Relaxed structures: P42/mnm TaO2(100) on P21/m HfTe3(001)

8 cells of TaO2(100) on 5 of HfTe3(001), with [01-1] along [100]; the film is strained by +3.3% and −0.6% in the plane and −1.9% along its normal. The learned potential PET-MAD placed the film on the substrate, for up to three pairs of terminations. DFT then relaxed up to 6 Å on each side of the interface, with the rest of the substrate held and the rest of the film rigid, and the same atoms of each slab alone.

The interface (20 Hf, 80 O, 40 Ta and 60 Te atoms), relaxed in r2SCAN+rVV10:
200
Lattice="0 5.9016 0 -19.6514 0 0 0 0 44.8" pbc="T T F"
Te -18.665 0.894 6.575
Te -14.735 0.894 6.575
Te -10.805 0.894 6.575
Te -6.874 0.894 6.575
Te -2.944 0.894 6.575
Te -18.669 3.73 6.606
Te -14.739 3.73 6.606
Te -10.809 3.73 6.606
Te -6.878 3.73 6.606
Te -2.948 3.73 6.606
Hf -16.702 2.304 8.256
Hf -12.772 2.304 8.256
Hf -8.841 2.304 8.256
Hf -4.911 2.304 8.256
Hf -0.981 2.304 8.256
Te -16.703 5.257 9.414
Te -12.773 5.257 9.414
Te -8.842 5.257 9.414
Te -4.912 5.257 9.414
Te -0.982 5.257 9.414
Te -18.669 2.299 10.444
Te -14.739 2.299 10.444
Te -10.808 2.299 10.444
Te -6.878 2.299 10.444
Te -2.948 2.299 10.444
Hf -18.669 5.257 11.593
Hf -14.739 5.257 11.593
Hf -10.808 5.257 11.593
Hf -6.878 5.257 11.593
Hf -2.948 5.257 11.593
Te -16.704 3.837 13.238
Te -12.773 3.837 13.238
Te -8.843 3.837 13.238
Te -4.913 3.837 13.238
Te -0.983 3.837 13.238
Te -16.704 0.747 13.292
Te -12.773 0.747 13.292
Te -8.843 0.747 13.292
Te -4.913 0.747 13.292
Te -0.983 0.747 13.292
Te -18.669 2.324 16.632
Te -14.739 2.324 16.632
Te -10.808 2.324 16.632
Te -6.878 2.324 16.632
Te -2.948 2.324 16.632
Te -18.669 5.136 16.687
Te -14.739 5.136 16.687
Te -10.808 5.136 16.687
Te -6.878 5.136 16.687
Te -2.948 5.136 16.687
Hf -16.704 3.716 18.332
Hf -12.773 3.716 18.332
Hf -8.843 3.716 18.332
Hf -4.913 3.716 18.332
Hf -0.983 3.716 18.332
Te -16.706 0.748 19.489
Te -12.775 0.784 19.485
Te -8.846 0.767 19.478
Te -4.912 0.753 19.476
Te -0.982 0.8 19.485
Te -18.672 3.724 20.51
Te -14.738 3.716 20.507
Te -10.808 3.699 20.505
Te -6.876 3.721 20.5
Te -2.95 3.724 20.504
Hf -10.805 0.749 21.64
Hf -18.674 0.788 21.647
Hf -14.738 0.772 21.643
Hf -6.877 0.765 21.629
Hf -2.955 0.785 21.64
Te -16.705 2.253 23.19
Te -4.942 2.253 23.171
Te -12.783 5.179 23.172
Te -0.983 5.215 23.158
Te -8.821 5.236 23.294
Te -8.851 2.121 23.376
Te -12.761 2.027 23.548
Te -1.014 2.059 23.573
Te -16.697 5.399 23.556
Te -4.897 5.406 23.551
O -11.735 4.316 26.043
O -19.242 5.739 26.038
O -2.136 4.71 26.247
O -9.714 0.254 26.337
O -6.876 1.503 26.294
O -14.58 3.289 26.35
O -17.047 1.859 26.402
O -4.647 2.937 26.356
Ta -17.953 0.365 27.344
Ta -8.112 0.501 27.275
Ta -12.852 3.45 27.335
Ta -3.11 3.493 27.269
Ta -15.526 2.119 27.451
Ta -10.603 4.842 27.543
Ta -0.595 4.979 27.536
Ta -5.465 1.71 27.727
O -16.02 0.224 28.136
O -13.642 1.666 28.138
O -3.505 1.681 28.137
O -8.639 4.559 28.083
O -11.158 2.949 28.21
O -1.305 3.114 28.152
O -18.371 4.509 28.201
O -6.411 5.852 28.185
O -8.671 1.708 28.61
O -3.797 4.639 28.588
O -13.618 4.675 28.614
O -18.545 1.663 28.671
O -11.204 0.266 28.754
O -1.362 0.287 28.752
O -6.191 3.056 28.782
O -16.102 3.268 28.804
Ta -3.286 0.449 29.735
Ta -13.069 0.461 29.739
Ta -8.139 3.402 29.737
Ta -10.389 2.021 29.794
Ta -0.613 2.029 29.762
Ta -17.995 3.356 29.797
Ta -15.343 5.013 29.753
Ta -5.5 4.994 29.752
O -12.277 2.2 30.727
O -2.494 2.174 30.733
O -7.396 5.134 30.735
O -17.223 5.156 30.719
O -14.795 0.803 30.766
O -9.848 3.726 30.805
O -0.07 3.705 30.81
O -4.968 0.707 30.912
O -9.857 0.681 31.122
O -0.062 0.721 31.145
O -7.385 2.203 31.125
O -14.764 3.709 31.143
O -4.931 3.657 31.127
O -2.489 5.12 31.114
O -12.322 5.16 31.129
O -17.194 2.209 31.154
Ta -17.901 0.516 32.181
Ta -8.076 0.516 32.181
Ta -15.445 1.991 32.181
Ta -5.619 1.991 32.181
Ta -12.989 3.467 32.181
Ta -3.163 3.467 32.181
Ta -10.532 4.942 32.181
Ta -0.707 4.942 32.181
O -16.129 0.333 33.266
O -6.303 0.333 33.266
O -13.672 1.809 33.266
O -3.846 1.809 33.266
O -11.216 3.284 33.266
O -1.39 3.284 33.266
O -18.585 4.759 33.266
O -8.759 4.759 33.266
O -11.189 0.29 33.61
O -1.363 0.29 33.61
O -18.558 1.766 33.61
O -8.733 1.766 33.61
O -16.102 3.241 33.61
O -6.276 3.241 33.61
O -13.646 4.716 33.61
O -3.82 4.716 33.61
Ta -12.996 0.535 34.599
Ta -3.171 0.535 34.599
Ta -10.54 2.01 34.599
Ta -0.714 2.01 34.599
Ta -17.909 3.486 34.599
Ta -8.084 3.486 34.599
Ta -15.453 4.961 34.599
Ta -5.627 4.961 34.599
O -14.78 0.738 35.706
O -4.954 0.738 35.706
O -12.323 2.213 35.706
O -2.498 2.213 35.706
O -9.867 3.689 35.706
O -0.041 3.689 35.706
O -17.236 5.164 35.706
O -7.41 5.164 35.706
O -9.919 0.864 36.183
O -0.093 0.864 36.183
O -17.288 2.339 36.183
O -7.462 2.339 36.183
O -14.832 3.815 36.183
O -5.006 3.815 36.183
O -12.375 5.29 36.183
O -2.55 5.29 36.183
Ta -17.892 0.539 36.954
Ta -8.067 0.539 36.954
Ta -15.436 2.014 36.954
Ta -5.61 2.014 36.954
Ta -12.979 3.49 36.954
Ta -3.154 3.49 36.954
Ta -10.523 4.965 36.954
Ta -0.697 4.965 36.954
O -16.478 0.973 38.211
O -6.652 0.973 38.211
O -14.021 2.449 38.211
O -4.196 2.449 38.211
O -11.565 3.924 38.211
O -1.739 3.924 38.211
O -18.934 5.4 38.211
O -9.108 5.4 38.211

The strained slab of P42/mnm TaO2(100) alone (80 O and 40 Ta atoms), relaxed in r2SCAN+rVV10:
120
Lattice="0 5.9016 0 -19.6514 0 0 0 0 25.6" pbc="T T F"
O -4.398 2.822 6.685
O -11.841 4.249 6.689
O -14.424 3.211 6.902
O -2.289 4.625 6.915
O -19.181 0.034 6.973
O -9.625 0.315 7.011
O -16.884 1.376 6.978
O -7.177 1.774 6.995
Ta -15.409 2.017 7.944
Ta -0.759 4.921 7.945
Ta -5.479 1.991 8.019
Ta -10.59 4.804 8.026
Ta -8.149 0.639 8.108
Ta -3.249 3.386 8.175
Ta -12.88 3.514 8.175
Ta -17.751 0.233 8.393
O -6.276 0.197 8.816
O -13.592 1.656 8.809
O -1.297 3.099 8.781
O -18.68 4.363 8.811
O -8.661 4.659 8.82
O -15.804 0.261 8.882
O -3.767 1.509 8.877
O -11.022 3.054 8.884
O -16.102 3.19 9.232
O -11.186 0.221 9.312
O -1.32 0.235 9.27
O -6.265 3.221 9.276
O -18.487 1.579 9.435
O -8.749 1.806 9.441
O -13.662 4.725 9.394
O -3.843 4.721 9.379
Ta -12.906 0.556 10.428
Ta -0.773 1.924 10.408
Ta -17.796 3.524 10.414
Ta -7.98 3.537 10.426
Ta -15.576 4.87 10.412
Ta -5.701 4.889 10.41
Ta -3.027 0.546 10.465
Ta -10.632 1.885 10.467
O -14.765 0.696 11.418
O -4.911 0.729 11.393
O -9.855 3.677 11.391
O -0.028 3.662 11.399
O -7.427 5.227 11.436
O -12.361 2.228 11.478
O -2.483 2.247 11.472
O -17.254 5.126 11.588
O -9.825 0.73 11.812
O -0.014 0.728 11.79
O -17.208 2.176 11.776
O -7.4 2.229 11.802
O -14.77 3.642 11.778
O -4.949 3.685 11.786
O -12.338 5.142 11.794
O -2.49 5.102 11.78
Ta -17.904 0.518 12.849
Ta -8.079 0.518 12.849
Ta -15.448 1.993 12.849
Ta -5.622 1.993 12.849
Ta -12.991 3.469 12.849
Ta -3.166 3.469 12.849
Ta -10.535 4.944 12.849
Ta -0.709 4.944 12.849
O -16.131 0.335 13.935
O -6.306 0.335 13.935
O -13.675 1.811 13.935
O -3.849 1.811 13.935
O -11.218 3.286 13.935
O -1.393 3.286 13.935
O -18.588 4.761 13.935
O -8.762 4.761 13.935
O -11.192 0.292 14.278
O -1.366 0.292 14.278
O -18.561 1.768 14.278
O -8.735 1.768 14.278
O -16.105 3.243 14.278
O -6.279 3.243 14.278
O -13.648 4.718 14.278
O -3.822 4.718 14.278
Ta -12.999 0.537 15.268
Ta -3.173 0.537 15.268
Ta -10.543 2.012 15.268
Ta -0.717 2.012 15.268
Ta -17.912 3.488 15.268
Ta -8.086 3.488 15.268
Ta -15.456 4.963 15.268
Ta -5.63 4.963 15.268
O -14.782 0.74 16.374
O -4.957 0.74 16.374
O -12.326 2.215 16.374
O -2.5 2.215 16.374
O -9.87 3.691 16.374
O -0.044 3.691 16.374
O -17.239 5.166 16.374
O -7.413 5.166 16.374
O -9.921 0.866 16.851
O -0.096 0.866 16.851
O -17.291 2.341 16.851
O -7.465 2.341 16.851
O -14.834 3.817 16.851
O -5.009 3.817 16.851
O -12.378 5.292 16.851
O -2.552 5.292 16.851
Ta -17.895 0.541 17.623
Ta -8.069 0.541 17.623
Ta -15.439 2.017 17.623
Ta -5.613 2.017 17.623
Ta -12.982 3.492 17.623
Ta -3.156 3.492 17.623
Ta -10.526 4.967 17.623
Ta -0.7 4.967 17.623
O -16.48 0.975 18.879
O -6.655 0.975 18.879
O -14.024 2.451 18.879
O -4.198 2.451 18.879
O -11.567 3.926 18.879
O -1.742 3.926 18.879
O -18.937 5.402 18.879
O -9.111 5.402 18.879
